Relaxed structures from a DFT study of the reaction SiH2Cl* + H* → SiH2* + HCl(g) (elimination from an adsorbed fragment; the group's Cl leaves with the other site's H, and its Si atom bonds to that site) at two neighbouring atoms of a step's edge (Si-SiH2Cl and Si-H) on otherwise H-covered 4H-SiC(000-1) with bilayer steps

They can include metastable forms and reference structures, such as a clean host or a free molecule. Learned potentials proposed many of the starting structures, and made any amorphous part.

A slab (C80ClH73Si81), relaxed in r2SCAN+rVV10 with the first 96 atoms held:
235
Lattice="12.2996 0 0 0 21.3035 0 0 0 22.5" pbc="T T F"
H 0 0 6
H 3.075 0 6
H 6.15 0 6
H 9.225 0 6
H 1.537 2.663 6
H 4.612 2.663 6
H 7.687 2.663 6
H 10.762 2.663 6
H 0 5.326 6
H 3.075 5.326 6
H 6.15 5.326 6
H 9.225 5.326 6
H 1.537 7.989 6
H 4.612 7.989 6
H 7.687 7.989 6
H 10.762 7.989 6
H 0 10.652 6
H 3.075 10.652 6
H 6.15 10.652 6
H 9.225 10.652 6
H 1.537 13.315 6
H 4.612 13.315 6
H 7.687 13.315 6
H 10.762 13.315 6
H 0 15.978 6
H 3.075 15.978 6
H 6.15 15.978 6
H 9.225 15.978 6
H 1.537 18.641 6
H 4.612 18.641 6
H 7.687 18.641 6
H 10.762 18.641 6
Si 0 0 7.49
Si 3.075 0 7.49
Si 6.15 0 7.49
Si 9.225 0 7.49
Si 1.537 2.663 7.49
Si 4.612 2.663 7.49
Si 7.687 2.663 7.49
Si 10.762 2.663 7.49
Si 0 5.326 7.49
Si 3.075 5.326 7.49
Si 6.15 5.326 7.49
Si 9.225 5.326 7.49
Si 1.537 7.989 7.49
Si 4.612 7.989 7.49
Si 7.687 7.989 7.49
Si 10.762 7.989 7.49
Si 0 10.652 7.49
Si 3.075 10.652 7.49
Si 6.15 10.652 7.49
Si 9.225 10.652 7.49
Si 1.537 13.315 7.49
Si 4.612 13.315 7.49
Si 7.687 13.315 7.49
Si 10.762 13.315 7.49
Si 0 15.978 7.49
Si 3.075 15.978 7.49
Si 6.15 15.978 7.49
Si 9.225 15.978 7.49
Si 1.537 18.641 7.49
Si 4.612 18.641 7.49
Si 7.687 18.641 7.49
Si 10.762 18.641 7.49
C 0 1.775 8.117
C 3.075 1.775 8.117
C 6.15 1.775 8.117
C 9.225 1.775 8.117
C 1.537 4.438 8.117
C 4.612 4.438 8.117
C 7.687 4.438 8.117
C 10.762 4.438 8.117
C 0 7.101 8.117
C 3.075 7.101 8.117
C 6.15 7.101 8.117
C 9.225 7.101 8.117
C 1.537 9.764 8.117
C 4.612 9.764 8.117
C 7.687 9.764 8.117
C 10.762 9.764 8.117
C 0 12.427 8.117
C 3.075 12.427 8.117
C 6.15 12.427 8.117
C 9.225 12.427 8.117
C 1.537 15.09 8.117
C 4.612 15.09 8.117
C 7.687 15.09 8.117
C 10.762 15.09 8.117
C 0 17.753 8.117
C 3.075 17.753 8.117
C 6.15 17.753 8.117
C 9.225 17.753 8.117
C 1.537 20.416 8.117
C 4.612 20.416 8.117
C 7.687 20.416 8.117
C 10.762 20.416 8.117
Si 0 1.779 10.002
Si 3.075 1.779 10.003
Si 6.15 1.779 10.003
Si 9.225 1.779 10.002
Si 1.537 4.441 9.999
Si 4.611 4.438 9.997
Si 7.689 4.438 9.997
Si 10.762 4.441 9.999
Si 0 7.104 10
Si 3.072 7.105 9.997
Si 6.15 7.1 9.998
Si 9.228 7.105 9.997
Si 1.536 9.762 9.999
Si 4.611 9.759 10.004
Si 7.688 9.759 10.004
Si 10.763 9.762 9.999
Si 0 12.423 9.999
Si 3.075 12.423 9.999
Si 6.15 12.423 9.998
Si 9.225 12.422 9.999
Si 1.538 15.089 10.008
Si 4.612 15.089 10.008
Si 7.687 15.089 10.008
Si 10.762 15.089 10.008
Si 0 17.747 10.014
Si 3.075 17.747 10.014
Si 6.15 17.747 10.014
Si 9.225 17.747 10.014
Si 1.538 20.422 9.986
Si 4.613 20.422 9.986
Si 7.687 20.422 9.986
Si 10.762 20.422 9.986
C 1.537 0.889 10.591
C 4.612 0.889 10.591
C 7.687 0.889 10.591
C 10.762 0.889 10.591
C 0 3.555 10.591
C 3.074 3.555 10.592
C 6.15 3.556 10.592
C 9.225 3.554 10.591
C 1.537 6.216 10.583
C 4.61 6.215 10.575
C 7.69 6.215 10.575
C 10.762 6.216 10.583
C 0 8.875 10.632
C 3.073 8.875 10.631
C 6.15 8.862 10.648
C 9.226 8.875 10.631
C 1.537 11.534 10.63
C 4.613 11.532 10.63
C 7.686 11.532 10.63
C 10.762 11.534 10.63
C 0 14.196 10.628
C 3.075 14.195 10.629
C 6.15 14.194 10.629
C 9.224 14.195 10.628
C 0 19.537 10.567
C 3.075 19.537 10.567
C 6.15 19.537 10.567
C 9.225 19.537 10.567
C 1.537 16.867 10.664
C 4.613 16.867 10.664
C 7.687 16.866 10.664
C 10.762 16.867 10.663
H 1.537 0.883 11.692
H 4.612 0.883 11.692
H 7.687 0.884 11.692
H 10.762 0.884 11.692
H 0 3.558 11.693
H 3.076 3.559 11.693
H 6.15 3.559 11.693
H 9.224 3.558 11.693
H 1.538 6.201 11.682
H 4.581 6.191 11.673
H 7.719 6.191 11.673
H 10.761 6.201 11.682
H 0 19.584 11.661
H 3.075 19.584 11.661
H 6.15 19.584 11.661
H 9.225 19.584 11.661
Si 0 8.872 12.514
Si 3.068 8.875 12.511
Si 6.15 8.866 12.539
Si 9.232 8.875 12.511
Si 1.537 11.521 12.521
Si 4.612 11.521 12.52
Si 7.687 11.521 12.52
Si 10.763 11.521 12.521
Si 0 14.177 12.517
Si 3.075 14.176 12.517
Si 6.15 14.175 12.518
Si 9.225 14.176 12.517
Si 1.537 16.845 12.565
Si 4.613 16.844 12.565
Si 7.687 16.844 12.565
Si 10.762 16.845 12.565
H -0.001 7.47 13.038
H 3.062 7.474 13.032
H 9.239 7.474 13.032
C 1.535 9.742 13.121
C 4.604 9.743 13.125
C 7.695 9.742 13.125
C 10.765 9.742 13.121
C 0 12.402 13.116
C 3.075 12.401 13.116
C 6.15 12.399 13.117
C 9.225 12.401 13.116
C 1.538 15.052 13.115
C 4.612 15.051 13.115
C 7.687 15.052 13.116
C 10.762 15.052 13.114
C 0 17.603 13.313
C 3.075 17.602 13.313
C 6.15 17.603 13.313
C 9.225 17.603 13.313
H 0 18.693 13.3
H 3.076 18.693 13.299
H 6.149 18.693 13.299
H 9.224 18.693 13.3
H 4.964 5.97 13.767
H 7.344 5.981 13.776
Si 6.15 6.862 13.835
H 1.538 9.741 14.22
H 4.596 9.75 14.224
H 7.703 9.75 14.224
H 10.762 9.741 14.22
H 0 12.409 14.217
H 3.076 12.407 14.217
H 6.15 12.403 14.217
H 9.224 12.407 14.217
H 1.537 15.04 14.215
H 4.612 15.039 14.216
H 7.688 15.04 14.216
H 10.762 15.04 14.215
H 0 17.303 14.369
H 3.074 17.303 14.37
H 6.149 17.304 14.37
H 9.225 17.304 14.37
Cl 6.138 7.633 15.78

A slab (C80H72Si81), relaxed in r2SCAN+rVV10 with the first 96 atoms held:
233
Lattice="12.2996 0 0 0 21.3035 0 0 0 22.5" pbc="T T F"
H 0 0 6
H 3.075 0 6
H 6.15 0 6
H 9.225 0 6
H 1.537 2.663 6
H 4.612 2.663 6
H 7.687 2.663 6
H 10.762 2.663 6
H 0 5.326 6
H 3.075 5.326 6
H 6.15 5.326 6
H 9.225 5.326 6
H 1.537 7.989 6
H 4.612 7.989 6
H 7.687 7.989 6
H 10.762 7.989 6
H 0 10.652 6
H 3.075 10.652 6
H 6.15 10.652 6
H 9.225 10.652 6
H 1.537 13.315 6
H 4.612 13.315 6
H 7.687 13.315 6
H 10.762 13.315 6
H 0 15.978 6
H 3.075 15.978 6
H 6.15 15.978 6
H 9.225 15.978 6
H 1.537 18.641 6
H 4.612 18.641 6
H 7.687 18.641 6
H 10.762 18.641 6
Si 0 0 7.49
Si 3.075 0 7.49
Si 6.15 0 7.49
Si 9.225 0 7.49
Si 1.537 2.663 7.49
Si 4.612 2.663 7.49
Si 7.687 2.663 7.49
Si 10.762 2.663 7.49
Si 0 5.326 7.49
Si 3.075 5.326 7.49
Si 6.15 5.326 7.49
Si 9.225 5.326 7.49
Si 1.537 7.989 7.49
Si 4.612 7.989 7.49
Si 7.687 7.989 7.49
Si 10.762 7.989 7.49
Si 0 10.652 7.49
Si 3.075 10.652 7.49
Si 6.15 10.652 7.49
Si 9.225 10.652 7.49
Si 1.537 13.315 7.49
Si 4.612 13.315 7.49
Si 7.687 13.315 7.49
Si 10.762 13.315 7.49
Si 0 15.978 7.49
Si 3.075 15.978 7.49
Si 6.15 15.978 7.49
Si 9.225 15.978 7.49
Si 1.537 18.641 7.49
Si 4.612 18.641 7.49
Si 7.687 18.641 7.49
Si 10.762 18.641 7.49
C 0 1.775 8.117
C 3.075 1.775 8.117
C 6.15 1.775 8.117
C 9.225 1.775 8.117
C 1.537 4.438 8.117
C 4.612 4.438 8.117
C 7.687 4.438 8.117
C 10.762 4.438 8.117
C 0 7.101 8.117
C 3.075 7.101 8.117
C 6.15 7.101 8.117
C 9.225 7.101 8.117
C 1.537 9.764 8.117
C 4.612 9.764 8.117
C 7.687 9.764 8.117
C 10.762 9.764 8.117
C 0 12.427 8.117
C 3.075 12.427 8.117
C 6.15 12.427 8.117
C 9.225 12.427 8.117
C 1.537 15.09 8.117
C 4.612 15.09 8.117
C 7.687 15.09 8.117
C 10.762 15.09 8.117
C 0 17.753 8.117
C 3.075 17.753 8.117
C 6.15 17.753 8.117
C 9.225 17.753 8.117
C 1.537 20.416 8.117
C 4.612 20.416 8.117
C 7.687 20.416 8.117
C 10.762 20.416 8.117
Si 0 1.78 10.002
Si 3.074 1.778 10.003
Si 6.15 1.778 10.003
Si 9.225 1.779 10.002
Si 1.539 4.44 10
Si 4.612 4.429 9.983
Si 7.686 4.44 10
Si 10.762 4.441 9.998
Si 0.001 7.103 10.001
Si 3.076 7.102 9.998
Si 6.148 7.102 9.998
Si 9.224 7.103 10.001
Si 1.544 9.757 10.009
Si 4.612 9.767 10.007
Si 7.681 9.757 10.009
Si 10.762 9.758 10.003
Si 0.001 12.418 10.002
Si 3.073 12.43 9.994
Si 6.152 12.43 9.994
Si 9.223 12.418 10.002
Si 1.535 15.093 10.007
Si 4.612 15.095 10.007
Si 7.69 15.092 10.007
Si 10.762 15.086 10.009
Si 3.074 17.749 10.013
Si 6.151 17.749 10.013
Si 9.226 17.748 10.013
Si 12.298 17.748 10.013
Si 1.537 20.423 9.986
Si 4.612 20.423 9.986
Si 7.688 20.423 9.986
Si 10.762 20.424 9.986
C 4.612 6.2 10.539
C 1.537 0.889 10.591
C 4.612 0.889 10.591
C 7.688 0.889 10.591
C 10.762 0.89 10.591
C 0 3.555 10.591
C 3.076 3.553 10.59
C 6.149 3.553 10.59
C 9.224 3.555 10.591
C 1.541 6.216 10.587
C 7.684 6.216 10.587
C 10.762 6.215 10.582
C 0.003 8.872 10.637
C 9.222 8.872 10.637
C 1.543 11.529 10.635
C 7.682 11.529 10.635
C 10.762 11.529 10.633
C 4.612 11.554 10.612
C 0.001 14.191 10.63
C 3.073 14.204 10.625
C 6.152 14.204 10.625
C 9.223 14.191 10.63
C -0.001 19.538 10.567
C 3.075 19.539 10.566
C 6.15 19.539 10.567
C 9.226 19.538 10.567
C 3.087 8.867 10.652
C 6.138 8.867 10.652
C 1.536 16.871 10.662
C 4.613 16.872 10.662
C 7.689 16.87 10.663
C 10.762 16.864 10.664
H 4.613 6.114 11.628
H 1.537 0.883 11.692
H 4.612 0.883 11.692
H 7.688 0.883 11.692
H 10.762 0.884 11.692
H 0 3.558 11.693
H 3.084 3.56 11.691
H 6.141 3.56 11.691
H 9.225 3.558 11.692
H 1.543 6.202 11.688
H 7.682 6.202 11.688
H 10.762 6.198 11.682
H 0 19.585 11.661
H 3.075 19.586 11.66
H 6.15 19.586 11.66
H 9.225 19.585 11.661
Si 0.005 8.851 12.519
Si 3.158 8.882 12.549
Si 6.066 8.883 12.549
Si 9.219 8.851 12.519
Si 1.554 11.503 12.527
Si 7.671 11.503 12.527
Si 10.762 11.506 12.523
Si 4.612 11.62 12.491
Si 0.003 14.167 12.518
Si 3.063 14.204 12.512
Si 6.161 14.204 12.513
Si 9.221 14.167 12.519
Si 10.762 16.836 12.565
Si 1.531 16.858 12.563
Si 4.612 16.859 12.563
Si 7.694 16.858 12.563
H 9.237 7.446 13.034
H 12.287 7.445 13.033
C 1.561 9.692 13.142
C 7.663 9.692 13.142
C 10.762 9.723 13.124
C 4.612 9.922 13.113
C 0.006 12.381 13.12
C 3.061 12.443 13.11
C 6.163 12.443 13.11
C 9.218 12.381 13.12
C 10.762 15.039 13.116
C 1.527 15.07 13.114
C 4.612 15.068 13.11
C 7.697 15.07 13.115
C 3.072 17.614 13.311
C 6.153 17.614 13.311
C 9.232 17.608 13.313
C 12.293 17.608 13.313
H 3.07 18.704 13.303
H 6.155 18.705 13.303
H 9.25 18.699 13.302
H 12.274 18.698 13.302
H 4.611 5.767 13.619
Si 4.612 7.267 13.581
H 1.541 9.714 14.241
H 7.683 9.714 14.241
H 10.762 9.729 14.224
H 4.612 9.943 14.211
H 0.003 12.394 14.22
H 3.091 12.44 14.209
H 6.133 12.439 14.209
H 9.222 12.394 14.221
H 10.762 15.03 14.217
H 1.534 15.054 14.215
H 4.612 15.053 14.211
H 7.691 15.054 14.215
H 3.072 17.31 14.366
H 6.152 17.311 14.367
H 9.226 17.307 14.369
H 12.298 17.306 14.369
H 4.612 7.696 15.016
